Relaxed structures from a DFT study of Cr on Pt's site at the intrinsic stacking fault on (111) in Pt (Fm-3m)

They can include metastable forms and reference structures, such as a clean host or a free molecule. Learned potentials proposed many of the starting structures, and made any amorphous part.

A guest at one site (CrPt131, net moment 0.5 μB), relaxed in r2SCAN:
132
Lattice="8.3613 -4.8274 0 0 9.6548 0 0 0 25.1164" pbc="T T T"
Pt 2.787 0.022 0.001
Pt 1.413 2.403 0.001
Pt 4.161 2.403 0.001
Pt 5.574 -3.218 2.238
Pt 1.41 -0.776 2.238
Pt 4.164 -0.776 2.238
Pt 6.968 -0.805 2.238
Pt 0.033 1.609 2.238
Cr 2.787 1.609 2.238
Pt 5.541 1.609 2.238
Pt 1.41 3.994 2.238
Pt 4.164 3.994 2.238
Pt 6.968 4.023 2.238
Pt 0 6.437 2.238
Pt 2.787 6.436 2.238
Pt 6.981 -4.012 4.508
Pt 5.558 -1.603 4.508
Pt 8.348 -1.602 4.511
Pt 1.413 0.816 4.477
Pt 4.161 0.816 4.477
Pt 6.955 0.815 4.508
Pt 2.787 3.196 4.477
Pt 5.587 3.226 4.511
Pt 1.391 5.615 4.508
Pt 4.183 5.615 4.508
Pt 2.787 8.03 4.511
Pt 0.016 8.052 4.508
Pt 6.964 -2.411 6.786
Pt 0 0 6.785
Pt 2.787 0 6.765
Pt 5.574 0 6.785
Pt 8.357 0.001 6.786
Pt 1.393 2.414 6.765
Pt 4.181 2.414 6.765
Pt 6.971 2.417 6.786
Pt 2.787 4.827 6.785
Pt 5.578 4.829 6.786
Pt 1.394 7.237 6.786
Pt 4.18 7.237 6.786
Pt 1.394 -0.802 9.048
Pt 4.18 -0.802 9.048
Pt 0.002 1.608 9.048
Pt 2.787 1.609 9.038
Pt 5.572 1.608 9.048
Pt 1.395 4.022 9.048
Pt 4.179 4.022 9.048
Pt 5.574 -3.218 9.055
Pt 6.971 -0.807 9.059
Pt 6.964 4.021 9.059
Pt 0 6.437 9.055
Pt 2.787 6.441 9.059
Pt 1.394 0.805 11.349
Pt 4.18 0.805 11.349
Pt 2.787 3.218 11.349
Pt 6.967 -4.023 11.354
Pt 2.787 -1.607 11.353
Pt 5.575 -1.609 11.354
Pt 6.968 0.804 11.354
Pt 0.002 3.217 11.353
Pt 5.573 3.217 11.353
Pt 1.394 5.633 11.354
Pt 4.18 5.633 11.354
Pt -0.001 8.046 11.354
Pt 5.574 -3.218 13.685
Pt 1.394 -0.804 13.684
Pt 4.18 -0.804 13.684
Pt 6.967 -0.804 13.685
Pt 0.001 1.61 13.684
Pt 2.787 1.609 13.685
Pt 5.574 1.61 13.684
Pt 1.393 4.022 13.684
Pt 4.181 4.022 13.684
Pt 6.969 4.023 13.685
Pt 0 6.437 13.685
Pt 2.787 6.436 13.685
Pt 6.968 -4.023 15.984
Pt 2.787 -1.609 15.985
Pt 5.574 -1.609 15.984
Pt 1.394 0.805 15.988
Pt 4.18 0.805 15.988
Pt 6.967 0.805 15.984
Pt 0 3.218 15.985
Pt 2.787 3.218 15.988
Pt 5.574 3.218 15.985
Pt 1.394 5.631 15.984
Pt 4.18 5.631 15.984
Pt 0 8.046 15.984
Pt 4.181 -2.413 18.251
Pt 6.969 -2.415 18.251
Pt 0.001 0 18.254
Pt 2.787 0.001 18.258
Pt 5.574 0 18.254
Pt 1.395 2.413 18.258
Pt 4.18 2.413 18.258
Pt 6.967 2.413 18.251
Pt 0.001 4.827 18.251
Pt 2.787 4.827 18.254
Pt 5.573 4.827 18.251
Pt 1.393 7.242 18.251
Pt 5.574 -3.218 20.524
Pt 1.395 -0.803 20.531
Pt 4.179 -0.803 20.531
Pt 6.964 -0.803 20.52
Pt 0.002 1.61 20.531
Pt 2.787 1.609 20.543
Pt 5.572 1.61 20.531
Pt 1.394 4.021 20.531
Pt 4.18 4.021 20.531
Pt 6.971 4.025 20.52
Pt 0 6.437 20.524
Pt 2.787 6.433 20.52
Pt 5.578 -1.61 22.804
Pt 8.36 -1.609 22.804
Pt 1.393 0.804 22.826
Pt 4.181 0.804 22.826
Pt 6.971 0.802 22.804
Pt 2.787 3.219 22.826
Pt 5.575 3.219 22.804
Pt 8.358 3.217 22.804
Pt 1.394 5.636 22.804
Pt 4.18 5.636 22.804
Pt 6.965 5.629 22.804
Pt 2.787 8.045 22.804
Pt 4.184 -2.397 25.086
Pt 6.981 -2.425 25.086
Pt 5.587 -0.008 25.083
Pt 6.955 2.403 25.086
Pt 0.016 4.822 25.086
Pt 2.787 4.843 25.083
Pt 5.558 4.822 25.086
Pt 8.348 4.82 25.083
Pt 1.391 7.258 25.086

A guest at one site (CrPt131, net moment 2.9 μB), relaxed in r2SCAN:
132
Lattice="8.3613 -4.8274 0 0 9.6548 0 0 0 25.1164" pbc="T T T"
Pt 5.575 -3.219 2.237
Pt 1.394 -0.803 2.247
Pt 4.179 -0.804 2.241
Pt 6.969 -0.805 2.237
Pt 0.001 1.608 2.247
Pt 2.786 1.608 2.247
Pt 5.573 1.608 2.237
Pt 1.394 4.021 2.241
Pt 4.179 4.022 2.237
Pt 6.969 4.023 2.241
Pt 0 6.438 2.237
Pt 2.787 6.438 2.237
Pt 6.97 -4.022 4.524
Pt 2.785 -1.608 4.524
Pt 5.57 -1.607 4.51
Pt 1.394 0.805 4.538
Pt 4.178 0.805 4.524
Pt 6.968 0.805 4.513
Pt 0 3.216 4.524
Pt 2.787 3.216 4.524
Pt 5.578 3.22 4.51
Pt 1.394 5.628 4.51
Pt 4.181 5.632 4.513
Pt 0.002 8.047 4.524
Pt 4.183 -2.414 6.789
Pt 6.966 -2.413 6.79
Pt 0.001 0 6.817
Pt 2.786 0 6.817
Pt 5.576 -0.002 6.789
Pt 1.394 2.413 6.817
Pt 4.182 2.414 6.79
Pt 6.965 2.413 6.789
Pt 0.001 4.83 6.789
Pt 2.786 4.83 6.789
Pt 5.573 4.826 6.789
Pt 1.394 7.24 6.79
Pt 1.394 -0.786 9.1
Pt 4.193 -0.812 9.063
Pt 6.981 -0.809 9.059
Pt 0.016 1.6 9.1
Pt 2.771 1.6 9.1
Pt 5.563 1.6 9.059
Pt 8.359 1.623 9.059
Pt 1.394 4.038 9.063
Pt 4.167 4.018 9.059
Pt 6.955 4.015 9.063
Pt 5.585 6.427 9.059
Pt 2.79 6.451 9.059
Pt 6.968 0.805 11.346
Pt 4.181 5.632 11.346
Pt 7.007 -4.029 11.357
Pt 2.773 -1.572 11.357
Pt 5.582 -1.614 11.351
Cr 1.394 0.805 11.378
Pt 4.141 0.799 11.357
Pt 0.025 3.187 11.357
Pt 2.762 3.187 11.357
Pt 5.566 3.214 11.351
Pt 1.394 5.641 11.351
Pt 0.015 8.083 11.357
Pt 1.394 -0.805 13.653
Pt 4.183 -0.806 13.679
Pt 6.969 -0.803 13.676
Pt 0 1.609 13.653
Pt 2.787 1.609 13.653
Pt 5.575 1.607 13.676
Pt 8.359 1.61 13.676
Pt 1.394 4.026 13.679
Pt 4.179 4.024 13.676
Pt 6.965 4.021 13.679
Pt 2.789 6.437 13.676
Pt 5.574 6.434 13.676
Pt 6.97 -4.024 15.977
Pt 2.788 -1.607 15.977
Pt 5.576 -1.61 15.978
Pt 1.394 0.805 15.961
Pt 4.179 0.803 15.977
Pt 6.968 0.805 15.981
Pt 0.002 3.217 15.977
Pt 2.785 3.217 15.977
Pt 5.572 3.217 15.978
Pt 1.394 5.634 15.978
Pt 4.181 5.632 15.981
Pt 0 8.048 15.977
Pt 4.182 -2.414 18.249
Pt 6.969 -2.414 18.245
Pt 0.001 0 18.243
Pt 2.786 0 18.243
Pt 5.575 -0.001 18.249
Pt 1.394 2.413 18.243
Pt 4.18 2.413 18.245
Pt 6.966 2.414 18.249
Pt 0.001 4.829 18.249
Pt 2.787 4.829 18.249
Pt 5.573 4.826 18.249
Pt 1.394 7.242 18.245
Pt 5.576 -3.219 20.522
Pt 1.394 -0.804 20.52
Pt 4.181 -0.805 20.522
Pt 6.969 -0.805 20.522
Pt 0.001 1.609 20.52
Pt 2.786 1.609 20.52
Pt 5.573 1.609 20.522
Pt 1.394 4.023 20.522
Pt 4.18 4.022 20.522
Pt 6.968 4.023 20.522
Pt 0 6.438 20.522
Pt 2.787 6.438 20.522
Pt 6.969 -4.023 22.801
Pt 2.787 -1.608 22.801
Pt 5.575 -1.609 22.8
Pt 1.394 0.805 22.803
Pt 4.18 0.804 22.801
Pt 6.968 0.805 22.799
Pt 0.001 3.218 22.801
Pt 2.786 3.218 22.801
Pt 5.574 3.218 22.8
Pt 1.394 5.633 22.8
Pt 4.181 5.632 22.799
Pt 0 8.047 22.801
Pt 4.181 -2.414 25.077
Pt 6.968 -2.414 25.078
Pt 0 0 25.083
Pt 2.787 0 25.083
Pt 5.574 0 25.077
Pt 1.394 2.414 25.083
Pt 4.18 2.413 25.078
Pt 6.968 2.414 25.077
Pt 0 4.827 25.077
Pt 2.787 4.827 25.077
Pt 5.574 4.827 25.077
Pt 1.394 7.242 25.078

A guest at one site (CrPt131, net moment 0.5 μB), relaxed in r2SCAN:
132
Lattice="8.3613 -4.8274 0 0 9.6548 0 0 0 25.1164" pbc="T T T"
Pt 5.574 -3.218 2.237
Pt 1.395 -0.803 2.247
Pt 4.179 -0.803 2.247
Pt 6.965 -0.803 2.233
Pt 0.002 1.61 2.247
Pt 5.572 1.61 2.247
Pt 1.394 4.021 2.247
Pt 4.18 4.021 2.247
Pt 6.971 4.025 2.233
Pt 0 6.437 2.237
Pt 2.787 6.433 2.233
Pt 2.787 1.609 2.262
Pt 2.787 -1.608 4.52
Pt 5.58 -1.611 4.518
Pt 1.393 0.804 4.544
Pt 4.181 0.804 4.544
Pt 6.972 0.8 4.518
Pt 0.001 3.217 4.52
Pt 2.787 3.219 4.544
Pt 5.573 3.217 4.52
Pt 8.356 3.217 4.518
Pt 1.395 5.638 4.518
Pt 4.179 5.638 4.518
Pt 6.964 5.628 4.518
Pt 4.183 -2.393 6.794
Pt 6.984 -2.426 6.794
Pt 2.787 0.026 6.835
Pt 5.589 -0.009 6.794
Pt 1.416 2.401 6.835
Pt 4.158 2.401 6.835
Pt 6.951 2.401 6.794
Pt 0.019 4.82 6.794
Pt 2.787 4.844 6.794
Pt 5.555 4.82 6.794
Pt 8.347 4.819 6.794
Pt 1.391 7.262 6.794
Pt 5.574 -3.218 9.047
Pt 0 6.437 9.047
Pt 1.407 -0.775 9.059
Pt 4.168 -0.775 9.059
Pt 6.975 -0.809 9.051
Pt 0.032 1.605 9.059
Cr 2.787 1.609 9.086
Pt 5.542 1.605 9.059
Pt 1.413 3.997 9.059
Pt 4.161 3.997 9.059
Pt 6.961 4.019 9.051
Pt 2.787 6.445 9.051
Pt 6.974 -4.015 11.342
Pt 5.565 -1.607 11.342
Pt 1.402 0.809 11.326
Pt 4.172 0.809 11.326
Pt 6.961 0.812 11.342
Pt 2.787 3.208 11.326
Pt 1.39 5.623 11.342
Pt 4.184 5.623 11.342
Pt 0.01 8.047 11.342
Pt 8.355 -1.605 11.353
Pt 5.581 3.222 11.353
Pt 2.787 8.038 11.353
Pt 5.574 -3.218 13.674
Pt 8.36 -3.217 13.679
Pt 4.18 -0.806 13.679
Pt 6.966 -0.804 13.676
Pt 2.787 1.609 13.668
Pt 5.575 1.61 13.679
Pt 1.392 4.023 13.679
Pt 4.182 4.023 13.679
Pt 6.969 4.024 13.676
Pt 0 6.437 13.674
Pt 2.787 6.435 13.676
Pt 1.394 8.849 13.679
Pt 6.969 -4.023 15.978
Pt 2.787 -1.61 15.982
Pt 5.573 -1.608 15.978
Pt 1.395 0.805 15.977
Pt 4.179 0.805 15.977
Pt 6.967 0.805 15.978
Pt -0.001 3.219 15.982
Pt 2.787 3.216 15.977
Pt 5.575 3.219 15.982
Pt 1.394 5.631 15.978
Pt 4.18 5.631 15.978
Pt 0.001 8.046 15.978
Pt 4.181 -2.414 18.247
Pt 6.968 -2.414 18.247
Pt 0 0 18.249
Pt 2.787 0.001 18.249
Pt 5.574 0 18.249
Pt 1.394 2.413 18.249
Pt 4.18 2.413 18.249
Pt 6.968 2.414 18.247
Pt 0 4.828 18.247
Pt 2.787 4.828 18.249
Pt 5.574 4.828 18.247
Pt 1.393 7.241 18.247
Pt 5.574 -3.218 20.519
Pt 1.393 -0.804 20.523
Pt 4.181 -0.804 20.523
Pt 6.969 -0.805 20.521
Pt 0.001 1.608 20.523
Pt 2.787 1.609 20.526
Pt 5.574 1.608 20.523
Pt 1.394 4.023 20.523
Pt 4.18 4.023 20.523
Pt 6.967 4.022 20.521
Pt 0 6.437 20.519
Pt 2.787 6.438 20.521
Pt 6.967 -4.023 22.799
Pt 2.787 -1.608 22.801
Pt 5.575 -1.609 22.799
Pt 1.393 0.804 22.807
Pt 4.181 0.804 22.807
Pt 6.968 0.804 22.799
Pt 0.001 3.218 22.801
Pt 2.787 3.218 22.807
Pt 5.573 3.218 22.801
Pt 1.394 5.633 22.799
Pt 4.18 5.633 22.799
Pt -0.001 8.046 22.799
Pt 4.181 -2.412 25.077
Pt 6.969 -2.415 25.077
Pt 0.001 0 25.081
Pt 2.787 0.001 25.087
Pt 5.573 0 25.081
Pt 1.395 2.413 25.087
Pt 4.18 2.413 25.087
Pt 6.967 2.413 25.077
Pt 0.001 4.827 25.077
Pt 2.787 4.827 25.081
Pt 5.573 4.827 25.077
Pt 1.393 7.243 25.077

A guest at one site (CrPt131, net moment 0.4 μB), relaxed in r2SCAN:
132
Lattice="8.3613 -4.8274 0 0 9.6548 0 0 0 25.1164" pbc="T T T"
Pt 5.573 -3.217 2.242
Pt 4.184 -0.807 2.241
Pt 6.968 -0.801 2.241
Pt 2.789 1.61 2.242
Pt 5.571 1.608 2.241
Pt 1.393 4.027 2.241
Pt 4.178 4.02 2.241
Pt 0 6.435 2.242
Pt 2.791 6.435 2.241
Pt 1.394 -0.805 2.263
Pt 0 1.61 2.263
Pt 6.967 4.023 2.263
Pt 2.8 -1.617 4.521
Pt 5.59 -1.615 4.524
Pt 4.168 0.794 4.524
Pt 6.965 0.821 4.524
Pt 0 3.233 4.521
Pt 2.772 3.212 4.524
Pt 5.561 3.211 4.521
Pt 1.396 5.648 4.524
Pt 4.194 5.622 4.524
Pt 6.988 -4.034 4.555
Pt 1.374 0.793 4.555
Pt 0 8.069 4.555
Pt 4.181 -2.414 6.789
Pt 6.985 -2.443 6.789
Cr 0 0 6.794
Pt 2.753 0 6.789
Pt 5.574 0 6.789
Pt 1.377 2.385 6.789
Pt 4.181 2.414 6.789
Pt 6.985 2.443 6.789
Pt 0 4.827 6.789
Pt 2.787 4.827 6.789
Pt 5.608 4.827 6.789
Pt 1.377 7.27 6.789
Pt 1.373 -0.793 9.019
Pt 4.168 -0.794 9.048
Pt 6.965 -0.821 9.048
Pt 0 1.586 9.019
Pt 5.589 1.615 9.048
Pt 1.396 4.007 9.048
Pt 4.194 4.033 9.048
Pt 6.988 4.034 9.019
Pt 2.772 6.443 9.048
Pt 5.562 -3.211 9.051
Pt 2.8 1.616 9.051
Pt 0 6.422 9.051
Pt 6.969 -4.023 11.331
Pt 1.393 0.804 11.331
Pt 0 8.047 11.331
Pt 2.799 -1.616 11.352
Pt 5.579 -1.609 11.352
Pt 4.179 0.8 11.352
Pt 6.965 0.809 11.352
Pt 0 3.232 11.352
Pt 2.782 3.219 11.352
Pt 5.562 3.211 11.352
Pt 1.396 5.636 11.352
Pt 4.183 5.628 11.352
Pt 5.577 -3.22 13.678
Pt 1.393 -0.804 13.672
Pt 4.182 -0.805 13.686
Pt 6.968 -0.803 13.686
Pt 0 1.608 13.672
Pt 2.785 1.608 13.678
Pt 5.573 1.609 13.686
Pt 1.393 4.024 13.686
Pt 4.18 4.022 13.686
Pt 6.968 4.023 13.672
Pt 0 6.439 13.678
Pt 2.788 6.436 13.686
Pt 6.968 -4.023 15.979
Pt 2.784 -1.607 15.982
Pt 5.573 -1.61 15.983
Pt 1.393 0.804 15.979
Pt 4.181 0.806 15.983
Pt 6.969 0.804 15.983
Pt 0 3.215 15.982
Pt 2.789 3.218 15.983
Pt 5.577 3.22 15.982
Pt 1.392 5.631 15.983
Pt 4.18 5.633 15.983
Pt 0 8.046 15.979
Pt 4.18 -2.414 18.25
Pt 5.574 0 18.25
Pt 4.181 2.414 18.25
Pt 0 4.827 18.25
Pt 2.787 4.827 18.25
Pt 6.968 -2.415 18.251
Pt 0 0 18.251
Pt 2.786 0 18.251
Pt 1.393 2.413 18.251
Pt 6.968 2.415 18.251
Pt 5.575 4.827 18.251
Pt 1.393 7.242 18.251
Pt 5.575 -3.219 20.524
Pt 1.393 -0.804 20.528
Pt 4.181 -0.805 20.523
Pt 6.968 -0.804 20.523
Pt 0 1.609 20.528
Pt 2.787 1.609 20.524
Pt 5.574 1.609 20.523
Pt 1.393 4.023 20.523
Pt 4.181 4.022 20.523
Pt 6.968 4.023 20.528
Pt 0 6.437 20.524
Pt 2.787 6.437 20.523
Pt 6.969 -4.023 22.809
Pt 2.786 -1.609 22.804
Pt 5.575 -1.609 22.801
Pt 1.393 0.804 22.809
Pt 4.18 0.804 22.801
Pt 6.967 0.806 22.801
Pt 0 3.217 22.804
Pt 2.786 3.218 22.801
Pt 5.575 3.219 22.804
Pt 1.394 5.633 22.801
Pt 4.181 5.631 22.801
Pt 0 8.047 22.809
Pt 4.177 -2.412 25.074
Pt 6.968 -2.416 25.085
Pt 0 0 25.098
Pt 2.785 0.001 25.085
Pt 5.574 0 25.078
Pt 1.394 2.412 25.085
Pt 4.184 2.416 25.074
Pt 6.969 2.415 25.085
Pt 0 4.824 25.074
Pt 2.787 4.827 25.078
Pt 5.576 4.828 25.085
Pt 1.392 7.242 25.085

A guest at one site (CrPt131, net moment 0.7 μB), relaxed in r2SCAN:
132
Lattice="8.3613 -4.8274 0 0 9.6548 0 0 0 25.1164" pbc="T T T"
Pt 5.562 -3.211 2.234
Pt 1.375 -0.794 2.201
Pt 4.168 -0.794 2.231
Pt 6.965 -0.821 2.231
Pt 0 1.587 2.201
Pt 2.799 1.616 2.234
Pt 5.589 1.615 2.231
Pt 1.396 4.007 2.231
Pt 4.193 4.033 2.231
Pt 6.987 4.034 2.201
Pt 0 6.422 2.234
Pt 2.772 6.442 2.231
Pt 6.968 -4.023 4.493
Pt 2.788 -1.61 4.513
Pt 5.571 -1.608 4.513
Pt 1.394 0.805 4.493
Pt 4.183 0.807 4.513
Pt 6.968 0.801 4.513
Pt 0 3.219 4.513
Pt 2.791 3.219 4.513
Pt 5.573 3.218 4.513
Pt 1.393 5.628 4.513
Pt 4.178 5.634 4.513
Pt 0 8.045 4.493
Pt 4.184 -2.416 6.792
Pt 6.97 -2.415 6.782
Pt 0 0 6.77
Pt 2.785 -0.001 6.782
Pt 5.574 0 6.788
Pt 1.392 2.413 6.782
Pt 4.177 2.412 6.792
Pt 6.968 2.416 6.782
Pt 0 4.832 6.792
Pt 2.787 4.827 6.788
Pt 5.576 4.826 6.782
Pt 1.394 7.243 6.782
Pt 1.393 -0.804 9.049
Pt 0 1.608 9.049
Pt 6.969 4.023 9.049
Pt 5.576 -3.219 9.053
Pt 4.18 -0.804 9.055
Pt 6.968 -0.805 9.055
Pt 2.785 1.608 9.053
Pt 5.575 1.61 9.055
Pt 1.394 4.022 9.055
Pt 4.181 4.023 9.055
Pt 0 6.438 9.053
Pt 2.786 6.437 9.055
Pt 6.968 -4.023 11.352
Pt 2.787 -1.609 11.355
Pt 5.574 -1.609 11.354
Pt 1.393 0.804 11.352
Pt 4.18 0.804 11.354
Pt 6.968 0.805 11.354
Pt 0 3.219 11.355
Pt 2.787 3.218 11.354
Pt 5.574 3.218 11.355
Pt 1.394 5.632 11.354
Pt 4.181 5.632 11.354
Pt 0 8.046 11.352
Pt 5.574 -3.218 13.685
Pt 1.393 -0.804 13.688
Pt 4.18 -0.804 13.685
Pt 6.968 -0.805 13.685
Pt 0 1.609 13.688
Pt 2.787 1.609 13.685
Pt 5.574 1.609 13.685
Pt 1.394 4.023 13.685
Pt 4.181 4.023 13.685
Pt 6.968 4.023 13.688
Pt 0 6.436 13.685
Pt 2.787 6.437 13.685
Pt 6.969 -4.023 15.99
Pt 2.785 -1.608 15.987
Pt 5.575 -1.61 15.985
Pt 1.393 0.804 15.99
Pt 4.18 0.804 15.985
Pt 6.968 0.805 15.985
Pt 0 3.216 15.987
Pt 2.786 3.218 15.985
Pt 5.576 3.219 15.987
Pt 1.394 5.633 15.985
Pt 4.181 5.632 15.985
Pt 0 8.047 15.99
Pt 4.177 -2.412 18.248
Pt 4.184 2.416 18.248
Pt 0 4.823 18.248
Pt 6.968 -2.416 18.258
Pt 0 0 18.269
Pt 2.785 0.001 18.258
Pt 5.574 0 18.252
Pt 1.394 2.412 18.258
Pt 6.97 2.415 18.258
Pt 2.787 4.827 18.252
Pt 5.576 4.828 18.258
Pt 1.392 7.242 18.258
Pt 5.573 -3.218 20.527
Pt 1.394 -0.805 20.547
Pt 4.183 -0.807 20.527
Pt 6.968 -0.801 20.527
Pt 0 1.609 20.547
Pt 2.788 1.61 20.527
Pt 5.571 1.608 20.527
Pt 1.393 4.026 20.527
Pt 4.178 4.02 20.527
Pt 6.968 4.023 20.547
Pt 0 6.435 20.527
Pt 2.791 6.435 20.527
Pt 6.987 -4.034 22.839
Pt 2.799 -1.616 22.806
Pt 5.589 -1.615 22.809
Pt 1.375 0.794 22.839
Pt 4.168 0.794 22.809
Pt 6.965 0.821 22.809
Pt 0 3.232 22.806
Pt 2.772 3.212 22.809
Pt 5.562 3.211 22.806
Pt 1.396 5.648 22.809
Pt 4.193 5.622 22.809
Pt 0 8.068 22.839
Pt 4.181 -2.414 25.078
Pt 6.985 -2.443 25.078
Cr 0 0 25.078
Pt 2.753 0 25.078
Pt 5.574 0 25.078
Pt 1.377 2.385 25.078
Pt 4.181 2.414 25.078
Pt 6.985 2.443 25.078
Pt 0 4.827 25.078
Pt 2.787 4.827 25.078
Pt 5.608 4.827 25.078
Pt 1.377 7.27 25.078
